Relaxed crystal structures

Nb3NiB4 (Pmmm), relaxed in PBE:
{"group": "Pmmm", "cell": {"a": 3.339, "b": 3.108, "c": 8.161}, "sites": [["Nb", "1a", 0, 0, 0], ["Nb", "2r", 0, 0.5, 0.3186], ["Ni", "1d", 0.5, 0, 0.5], ["B", "2t", 0.5, 0.5, 0.1122], ["B", "2s", 0.5, 0, 0.2277]]}

Nb4NiB4 (Immm), relaxed in PBE:
{"group": "Immm", "cell": {"a": 3.307, "b": 3.138, "c": 19.83}, "sites": [["Ni", "2a", 0, 0, 0], ["Nb", "4i", 0, 0, 0.4246], ["Nb", "4j", 0.5, 0, 0.2033], ["B", "4i", 0, 0, 0.1141], ["B", "4j", 0.5, 0, 0.3359]]}

Nb4NiB5 (Cmcm), relaxed in PBE:
{"group": "Cmcm", "cell": {"a": 3.31, "b": 41.402, "c": 3.136}, "sites": [["Nb", "4c", 0, 0.4692, 0.25], ["Nb", "4c", 0, 0.0752, 0.25], ["Nb", "4c", 0, 0.8619, 0.25], ["Nb", "4c", 0, 0.2017, 0.25], ["Ni", "4c", 0, 0.2645, 0.25], ["B", "4c", 0, 0.0123, 0.25], ["B", "4c", 0, 0.407, 0.25], ["B", "4c", 0, 0.6161, 0.25], ["B", "4c", 0, 0.6602, 0.25], ["B", "4c", 0, 0.3178, 0.25]]}

Nb3NiB3 (Cmcm), relaxed in PBE:
{"group": "Cmcm", "cell": {"a": 3.285, "b": 8.713, "c": 11.056}, "sites": [["Nb", "8f", 0, 0.2902, 0.1044], ["Nb", "4c", 0, -0.0005, 0.25], ["Ni", "4a", 0, 0, 0], ["B", "8f", 0, 0.5881, 0.1064], ["B", "4c", 0, 0.7043, 0.25]]}
